Relaxed structures from a DFT study of the aqueous equilibrium [AlCl(H2O)5]²⁺ ⇌ [AlCl(OH)(H2O)4]⁺ + H⁺

They can include metastable forms and fragments. Learned potentials proposed many of the starting structures.

A dissolved species (1 Al, 1 Cl, 10 H and 5 O atoms, charge +2, singlet), relaxed in B3LYP-D4 in a continuum of water:
17
pbc="F F F"
Al 0.049 0.114 -0.278
Cl 0.736 1.1 -2.167
O -0.202 1.799 0.595
O -1.825 0.117 -0.758
O 1.816 -0.05 0.496
O 0.21 -1.636 -1.043
O -0.555 -0.764 1.335
H -2.3 0.962 -0.843
H 2.466 -0.656 0.101
H -0.268 1.871 1.564
H -1.485 -0.725 1.616
H 0.747 -1.798 -1.837
H 0.193 2.62 0.256
H 0.002 -0.806 2.131
H 2.299 0.745 0.783
H 0.256 -2.428 -0.48
H -2.14 -0.465 -1.471

A dissolved species with 12 outer waters (1 Al, 1 Cl, 34 H and 17 O atoms, charge +2, singlet), relaxed in B3LYP-D4 in a continuum of water:
53
pbc="F F F"
Al 0.087 -0.016 -1.002
Cl -1.17 -1.094 -2.638
O 0.811 -1.661 -0.349
O 1.548 0.2 -2.23
O 1.182 0.833 0.329
O -1.37 -0.167 0.21
O -0.552 1.693 -1.551
H 0.084 2.46 -1.657
H 1.137 1.797 0.576
H -2.05 -0.89 0.114
H 1.632 -2.051 -0.751
H 1.634 -0.502 -2.937
H -1.377 2.048 -1.129
H 1.429 0.329 1.143
H -1.228 -0.014 1.186
H 0.206 -2.413 -0.074
H 2.448 0.261 -1.816
O 1.025 3.393 1.059
H 1.653 3.697 1.731
H 0.13 3.35 1.501
O -2.761 2.694 -0.353
H -3.505 2.071 -0.335
H -3.119 3.505 -0.749
O 3.092 -2.54 -1.469
H 3.592 -3.272 -1.078
H 3.626 -1.726 -1.322
O 1.695 -0.46 2.655
H 2.381 -0.104 3.242
H 1.883 -1.41 2.581
O -1.404 2.987 2.101
H -1.945 2.899 1.286
H -1.282 2.066 2.419
O 4.034 0.051 -1.163
H 4.14 0.399 -0.263
H 4.781 0.409 -1.668
O 1.048 3.796 -1.646
H 1.164 3.81 -0.667
H 1.928 3.611 -2.007
O -5.162 -2.202 1.813
H -5.239 -1.377 2.32
H -5.049 -2.892 2.485
O -0.949 0.302 2.798
H -0.021 0 2.93
H -1.49 -0.185 3.438
O -3.12 -2.156 0.02
H -3.875 -2.173 0.663
H -3.506 -2.239 -0.866
O 1.829 -1.891 -3.868
H 2.303 -2.361 -3.148
H 0.91 -2.203 -3.805
O -0.817 -3.613 0.358
H -0.719 -3.863 1.289
H -1.706 -3.188 0.294

A dissolved species (1 Al, 1 Cl, 9 H and 5 O atoms, charge +1, singlet), relaxed in B3LYP-D4 in a continuum of water:
16
pbc="F F F"
Al 0.146 0.043 0.313
Cl 2.294 -0.22 1.061
O -1.581 0.213 -0.654
O -0.267 -1.882 0.339
O 0.358 1.953 -0.104
O -0.65 0.353 1.869
O 0.836 -0.245 -1.507
H -1.983 1.098 -0.668
H -2.286 -0.408 -0.406
H -0.443 -2.272 1.213
H 0.279 -2.519 -0.152
H 1.012 2.244 -0.762
H 0.415 2.565 0.649
H -0.073 0.32 2.642
H 1.701 -0.672 -1.629
H 0.243 -0.572 -2.205

A dissolved species (1 Al, 1 Cl, 7 H and 4 O atoms, charge +1, singlet), relaxed in B3LYP-D4 in a continuum of water:
13
pbc="F F F"
Al -0.207 0.114 0.406
Cl 0.683 0.187 2.394
O 0.921 -0.649 -0.89
O -0.92 -1.676 0.7
O -1.808 0.628 -0.027
O 0.601 1.838 -0.078
H 1.014 -1.604 -1.053
H 1.637 -0.178 -1.35
H -0.359 -2.414 0.995
H -1.544 -2.036 0.046
H -1.951 1.55 -0.28
H 1.543 2.019 0.085
H 0.388 2.221 -0.948

A dissolved species (1 Al, 1 Cl, 9 H and 5 O atoms, charge +1, singlet), relaxed in B3LYP-D4 in a continuum of water:
16
pbc="F F F"
Al 0.05 0.025 0.05
Cl 2.233 0.694 0.179
O 0.088 0.411 -1.887
O -1.649 -0.481 0.021
O 0.09 -0.332 1.983
O -0.468 1.895 0.41
O 0.709 -1.8 -0.315
H -0.532 -1.004 2.311
H -2.012 -0.796 -0.816
H -1.355 2.035 0.785
H 0.088 -2.411 -0.747
H 0.829 0.923 -2.255
H -0.725 0.77 -2.284
H 0.139 2.493 0.877
H 0.94 -0.489 2.426
H 1.576 -1.931 -0.736

A dissolved species (1 Al, 1 Cl, 9 H and 5 O atoms, charge +1, singlet), relaxed in B3LYP-D4 in a continuum of water:
16
pbc="F F F"
Al 0.045 0.117 0.056
Cl 2.255 0.67 0.214
O 0.131 0.576 -1.863
O -1.686 -0.266 -0.019
O 0.057 -0.274 1.989
O -0.395 1.994 0.455
O 0.591 -1.745 -0.323
H -0.616 -0.906 2.298
H -1.991 -0.841 -0.731
H -1.306 2.166 0.75
H -0.046 -2.318 -0.783
H -0.562 0.219 -2.444
H 0.972 0.517 -2.348
H 0.194 2.524 1.018
H 0.89 -0.502 2.435
H 1.467 -1.931 -0.702

A dissolved species with 12 outer waters (1 Al, 1 Cl, 33 H and 17 O atoms, charge +1, singlet), relaxed in B3LYP-D4 in a continuum of water:
52
pbc="F F F"
Al -0.082 -0.453 0.771
Cl 1.791 -1.136 2.141
O -1.553 0.055 -0.389
O -0.748 -2.254 0.712
O 0.652 1.326 0.552
O -1.017 0.034 2.263
O 0.987 -0.973 -0.759
H -1.804 1.022 -0.429
H -2.417 -0.448 -0.298
H -1.369 -2.578 1.428
H -0.059 -2.962 0.598
H 0.825 1.642 -0.375
H 0.143 2.025 1.036
H -0.565 -0.192 3.087
H 1.896 -0.563 -0.877
H 0.54 -0.842 -1.631
O -1.13 2.739 2.044
H -1.723 2.843 1.271
H -1.229 1.783 2.286
O -2.384 -3.157 2.608
H -2.973 -3.851 2.276
H -2.958 -2.364 2.734
O -0.347 4.152 -1.619
H -0.538 4.576 -2.469
H 0.334 3.471 -1.816
O -2.286 2.625 -0.502
H -1.646 3.215 -0.981
H -3.158 2.798 -0.886
O 1.273 1.958 -2.017
H 0.708 1.319 -2.5
H 2.125 1.48 -1.878
O -3.522 -0.687 2.583
H -2.586 -0.323 2.502
H -3.991 -0.14 3.23
O -3.903 -1.109 -0.065
H -3.936 -0.987 0.917
H -3.888 -2.069 -0.2
O 5.239 -0.992 -2.69
H 5.406 -0.565 -3.546
H 5.008 -1.907 -2.917
O 4.094 0.903 1.312
H 3.856 1.812 1.55
H 3.378 0.349 1.691
O 3.281 0.28 -1.23
H 3.985 -0.176 -1.749
H 3.682 0.551 -0.368
O -0.39 -0.119 -2.942
H -1.153 -0.068 -2.333
H -0.704 -0.553 -3.749
O 1.291 -4.002 0.682
H 1.711 -4.15 -0.18
H 1.853 -3.336 1.123
